Relaxed point defects in Li2MgNb4O8 (P2/m)

Each is one defect in a periodic cell, named by the atoms that it adds and removes. Nearby atoms may have rearranged, and its site needn't be the most stable one. Unless it was free, the lattice is the bulk crystal's, which may come from another functional.

One Li vacancy (Li23Mg12Nb48O96, charge -1), relaxed in r2SCAN:
179
Lattice="10.0375 -8.7524 0.0819 -10.0375 -8.7524 -0.0819 -0.0299 -8.7524 -10.5217" pbc="T T T"
Li -5.059 -17.506 -10.56
Li -2.535 -21.891 -10.539
Li 7.572 -18.916 -10.454
Li 7.572 -16.094 -10.455
Li -2.535 -13.12 -10.539
O 1.643 -23.342 -9.257
O -3.375 -20.423 -9.295
O 1.644 -20.423 -9.255
O -5.917 -18.964 -9.283
O -8.349 -17.506 -9.297
O -3.373 -17.506 -9.296
O 1.646 -17.506 -9.256
O -5.917 -16.047 -9.283
O -3.375 -14.588 -9.295
O 1.644 -14.588 -9.255
O -5.921 -13.129 -9.289
O -3.376 -11.673 -9.289
O 1.643 -11.669 -9.258
O -0.904 -21.88 -9.24
O -0.899 -18.964 -9.248
O 4.119 -18.964 -9.206
O 6.663 -17.506 -9.213
O -0.899 -16.047 -9.248
O 4.119 -16.047 -9.206
O 6.661 -14.586 -9.207
O -0.904 -13.131 -9.24
O 4.117 -13.129 -9.207
O -0.927 -10.249 -9.203
O 9.111 -16.01 -9.122
Nb -4.229 -18.963 -7.981
Nb -9.254 -16.054 -8.035
Nb -4.229 -16.048 -7.981
Nb -4.234 -13.131 -7.981
Nb 0.784 -10.205 -7.953
Nb 0.787 -21.885 -7.941
Nb -1.739 -20.422 -7.887
Nb 0.789 -18.965 -7.942
Nb 5.809 -18.965 -7.899
Nb -6.753 -17.506 -7.917
Nb -1.738 -17.506 -7.888
Nb 0.789 -16.046 -7.942
Nb 5.809 -16.046 -7.899
Nb -6.76 -14.592 -7.93
Nb -1.739 -14.589 -7.887
Nb 0.787 -13.126 -7.941
Nb 5.804 -13.128 -7.899
Nb -1.743 -11.675 -7.873
Nb -1.734 -8.753 -7.895
Nb 3.28 -20.424 -7.847
Nb 3.281 -17.506 -7.848
Nb 3.28 -14.587 -7.847
Nb 8.295 -14.584 -7.791
Nb 3.278 -11.667 -7.848
O -8.497 -14.594 -6.694
O 1.544 -20.424 -6.608
O -3.472 -17.505 -6.647
O 1.545 -17.506 -6.61
O -5.839 -16.044 -6.565
O -3.475 -14.589 -6.648
O 1.544 -14.587 -6.608
O 6.555 -14.586 -6.561
O -5.846 -13.131 -6.569
O -3.483 -11.673 -6.643
O 1.541 -11.665 -6.612
O 6.563 -11.67 -6.566
O -3.475 -8.753 -6.649
O 1.538 -8.753 -6.609
O -0.823 -21.877 -6.523
O -0.822 -18.963 -6.529
O 4.194 -18.964 -6.488
O -0.822 -16.049 -6.529
O 4.194 -16.048 -6.488
O -0.823 -13.135 -6.523
O 4.191 -13.128 -6.487
O -0.824 -10.211 -6.528
O 4.198 -10.215 -6.483
O -0.824 -7.296 -6.528
Mg -0.017 -20.421 -5.258
Mg -0.013 -17.505 -5.257
Mg -5.034 -14.587 -5.302
Mg -0.017 -14.59 -5.258
Mg -5.034 -11.671 -5.301
Mg -0.013 -11.669 -5.263
Mg -5.034 -8.753 -5.301
Mg -0.017 -8.753 -5.264
Mg -0.013 -5.838 -5.263
Mg 5.004 -14.588 -5.22
Mg 5.004 -11.672 -5.22
Mg 5.004 -8.753 -5.22
O 0.794 -18.963 -3.993
O -4.228 -16.043 -4.038
O 0.794 -16.048 -3.993
O -6.592 -14.588 -3.955
O -4.221 -13.13 -4.034
O 0.793 -13.124 -3.998
O 5.817 -13.128 -3.952
O -6.585 -11.672 -3.96
O -4.224 -10.211 -4.033
O 0.792 -10.21 -3.992
O 5.81 -10.215 -3.956
O -4.224 -7.295 -4.033
O 0.792 -7.296 -3.992
O 0.793 -4.382 -3.998
O -1.568 -17.505 -3.912
O 3.445 -17.505 -3.872
O -1.571 -14.594 -3.909
O 3.453 -14.585 -3.878
O -1.574 -11.671 -3.913
O 3.445 -11.67 -3.873
O -1.575 -8.753 -3.911
O 3.442 -8.753 -3.874
O -1.574 -5.835 -3.913
O 8.467 -11.664 -3.827
Nb -3.308 -14.592 -2.673
Nb -8.325 -11.675 -2.73
Nb -3.31 -11.672 -2.673
Nb -3.311 -8.753 -2.673
Nb -3.309 -5.834 -2.673
Nb 1.704 -17.505 -2.626
Nb -0.814 -16.053 -2.568
Nb 1.713 -14.584 -2.648
Nb -5.834 -13.131 -2.622
Nb -0.816 -13.133 -2.58
Nb 1.709 -11.669 -2.634
Nb 6.73 -11.667 -2.591
Nb -5.839 -10.213 -2.622
Nb -0.819 -10.212 -2.579
Nb 1.708 -8.753 -2.633
Nb 6.724 -8.753 -2.604
Nb -5.839 -7.293 -2.622
Nb -0.819 -7.294 -2.579
Nb 1.709 -5.837 -2.634
Nb -0.816 -4.373 -2.58
Nb 4.204 -13.127 -2.54
Nb 4.199 -10.211 -2.54
Nb 9.224 -10.205 -2.486
Nb 4.199 -7.295 -2.54
O -9.141 -10.249 -1.4
O 0.897 -16.009 -1.318
O -1.672 -14.59 -1.263
O -4.147 -13.129 -1.314
O 0.874 -13.128 -1.281
O -6.691 -11.673 -1.314
O -1.674 -11.671 -1.266
O -4.148 -10.212 -1.315
O 0.869 -10.212 -1.273
O -6.693 -8.753 -1.308
O -1.675 -8.753 -1.265
O -4.148 -7.294 -1.315
O 0.869 -7.294 -1.273
O -1.674 -5.835 -1.266
O 0.874 -4.378 -1.281
O -1.672 -2.916 -1.263
O 3.346 -14.586 -1.232
O 5.891 -13.129 -1.232
O 3.345 -11.67 -1.226
O 5.887 -10.212 -1.237
O 3.343 -8.753 -1.225
O 8.32 -8.753 -1.224
O 5.887 -7.294 -1.238
O 3.345 -5.836 -1.226
Li -7.602 -10.166 -0.067
Li -7.6 -7.345 -0.069
Li 0 -14.69 -0.001
Li 2.505 -13.139 0.018
Li -5.027 -11.667 -0.04
Li 0 -11.684 0
Li 5.027 -11.667 0.041
Li -2.51 -10.214 -0.02
Li 2.511 -10.214 0.021
Li 0 -8.753 0
Li 5.029 -8.753 0.039
Li -2.51 -7.292 -0.02
Li 2.511 -7.292 0.021
Li -5.027 -5.839 -0.041
Li 0 -5.822 0
Li 5.027 -5.839 0.041
Li 2.505 -4.368 0.018
Li -0.003 -2.82 -0.002

Li in place of one Mg atom (Li25Mg11Nb48O96, charge -1), relaxed in r2SCAN:
180
Lattice="10.0375 -8.7524 0.0819 -10.0375 -8.7524 -0.0819 -0.0299 -8.7524 -10.5217" pbc="T T T"
Li -7.56 -18.963 -10.581
Li -7.56 -16.046 -10.581
Li -0.029 -23.342 -10.519
Li 2.479 -21.882 -10.5
Li 7.5 -18.961 -10.457
Li 7.5 -16.048 -10.457
Li 2.479 -13.127 -10.5
Li -0.029 -11.667 -10.519
Li -0.03 -8.752 -10.518
O 1.646 -23.342 -9.253
O -0.897 -21.877 -9.25
O -3.371 -20.422 -9.297
O 1.647 -20.422 -9.255
O -5.912 -18.966 -9.292
O -8.391 -17.505 -9.34
O -3.367 -17.505 -9.296
O 1.646 -17.505 -9.253
O -5.912 -16.043 -9.292
O -3.371 -14.588 -9.297
O 1.647 -14.588 -9.255
O -5.918 -13.128 -9.29
O -0.897 -13.132 -9.25
O -3.377 -11.671 -9.3
O 1.647 -11.667 -9.254
O -0.897 -18.963 -9.245
O 4.12 -18.962 -9.207
O 6.668 -17.505 -9.21
O -0.897 -16.046 -9.245
O 4.12 -16.047 -9.207
O 9.141 -16.049 -9.164
O 6.661 -14.586 -9.218
O 4.119 -13.129 -9.208
O -0.897 -10.208 -9.246
Nb -4.225 -18.963 -7.983
Nb -9.247 -16.054 -8.014
Nb -4.225 -16.047 -7.983
Nb -4.229 -13.129 -7.983
Nb 0.79 -21.885 -7.94
Nb -1.736 -20.424 -7.887
Nb 0.791 -18.965 -7.939
Nb 5.811 -18.964 -7.9
Nb -6.756 -17.505 -7.938
Nb -1.735 -17.505 -7.886
Nb 0.791 -16.044 -7.94
Nb 5.811 -16.046 -7.9
Nb -6.756 -14.589 -7.93
Nb -1.736 -14.585 -7.887
Nb 0.79 -13.125 -7.94
Nb 5.808 -13.128 -7.901
Nb -1.735 -11.669 -7.896
Nb 0.79 -10.203 -7.932
Nb -1.728 -8.752 -7.874
Nb 3.282 -20.423 -7.848
Nb 3.283 -17.505 -7.847
Nb 3.282 -14.587 -7.848
Nb 8.302 -14.588 -7.814
Nb 3.281 -11.668 -7.848
O -8.489 -14.587 -6.69
O -3.475 -11.671 -6.652
O 1.546 -20.423 -6.608
O -3.472 -17.505 -6.648
O 1.546 -17.505 -6.608
O -5.838 -16.045 -6.573
O -3.474 -14.587 -6.649
O 1.546 -14.586 -6.608
O 6.562 -14.586 -6.57
O -5.841 -13.128 -6.57
O 1.548 -11.67 -6.608
O 6.564 -11.67 -6.567
O -0.841 -10.234 -6.568
O -3.479 -8.752 -6.648
O 1.574 -8.752 -6.64
O -0.841 -7.271 -6.567
O -0.821 -21.887 -6.531
O -0.82 -18.966 -6.527
O 4.196 -18.964 -6.489
O -0.82 -16.044 -6.527
O 4.196 -16.046 -6.489
O -0.821 -13.122 -6.531
O 4.197 -13.129 -6.488
O 4.2 -10.212 -6.491
Mg -0.014 -20.441 -5.261
Mg -0.014 -17.505 -5.261
Mg -5.035 -14.587 -5.302
Mg -0.014 -14.567 -5.261
Mg -5.031 -11.67 -5.302
Mg -0.012 -11.594 -5.261
Mg -5.029 -8.752 -5.3
Mg -0.011 -5.909 -5.261
Mg 5.007 -14.587 -5.22
Mg 5.002 -11.669 -5.22
Mg 5 -8.752 -5.222
Li -0.068 -8.749 -5.245
O 0.792 -18.965 -3.994
O -4.225 -16.046 -4.033
O 0.792 -16.044 -3.994
O -6.591 -14.585 -3.952
O -4.225 -13.129 -4.033
O 0.792 -13.122 -3.99
O 5.812 -13.128 -3.952
O -6.592 -11.67 -3.955
O -4.228 -10.212 -4.031
O 0.811 -10.234 -3.952
O 5.813 -10.211 -3.951
O -4.228 -7.293 -4.031
O 0.81 -7.27 -3.952
O 0.793 -4.382 -3.99
O -1.574 -17.504 -3.914
O 3.443 -17.504 -3.873
O -1.575 -14.586 -3.914
O 3.445 -14.587 -3.873
O -1.576 -11.669 -3.913
O 3.447 -11.671 -3.87
O -1.599 -8.752 -3.885
O 3.45 -8.752 -3.874
O -1.576 -5.835 -3.913
O 8.463 -11.671 -3.832
Nb -3.31 -14.587 -2.674
Nb -8.33 -11.671 -2.716
Nb -3.309 -11.668 -2.674
Nb -3.31 -8.752 -2.667
Nb -3.309 -5.837 -2.674
Nb 1.706 -17.505 -2.635
Nb -0.82 -16.044 -2.582
Nb 1.707 -14.585 -2.635
Nb -5.837 -13.128 -2.62
Nb -0.819 -13.125 -2.581
Nb 1.706 -11.669 -2.625
Nb 6.727 -11.67 -2.592
Nb -5.84 -10.21 -2.621
Nb -0.818 -10.204 -2.588
Nb 1.699 -8.752 -2.649
Nb 6.726 -8.752 -2.593
Nb -5.84 -7.294 -2.621
Nb -0.818 -7.3 -2.588
Nb 1.706 -5.836 -2.625
Nb -0.819 -4.379 -2.581
Nb 4.201 -13.129 -2.538
Nb 4.198 -10.211 -2.539
Nb 9.218 -10.212 -2.5
Nb 4.198 -7.293 -2.539
O -9.169 -10.21 -1.359
O 0.868 -16.047 -1.277
O -1.675 -14.588 -1.267
O -4.148 -13.128 -1.314
O 0.868 -13.133 -1.271
O -6.695 -11.669 -1.307
O -1.675 -11.668 -1.267
O -4.153 -10.213 -1.312
O 0.869 -10.208 -1.275
O -6.698 -8.752 -1.308
O -1.676 -8.752 -1.263
O -4.153 -7.291 -1.312
O 0.869 -7.297 -1.275
O -1.675 -5.837 -1.267
O 0.868 -4.372 -1.271
O -1.675 -2.917 -1.267
O 3.342 -14.588 -1.225
O 5.89 -13.128 -1.232
O 3.348 -11.671 -1.222
O 5.889 -10.21 -1.233
O 3.34 -8.752 -1.23
O 8.363 -8.752 -1.187
O 5.889 -7.294 -1.233
O 3.348 -5.834 -1.222
Li -2.507 -13.127 -0.021
Li -5.018 -11.67 -0.041
Li 0 -11.668 -0.002
Li 5.019 -11.669 0.041
Li -2.507 -10.211 -0.022
Li 2.509 -10.209 0.017
Li -5.018 -8.752 -0.041
Li 0.001 -8.752 -0.003
Li 5.019 -8.752 0.041
Li -2.507 -7.293 -0.022
Li 2.509 -7.296 0.017
Li -5.018 -5.834 -0.041
Li 0 -5.837 -0.002
Li 5.019 -5.835 0.041
Li -2.507 -4.377 -0.021
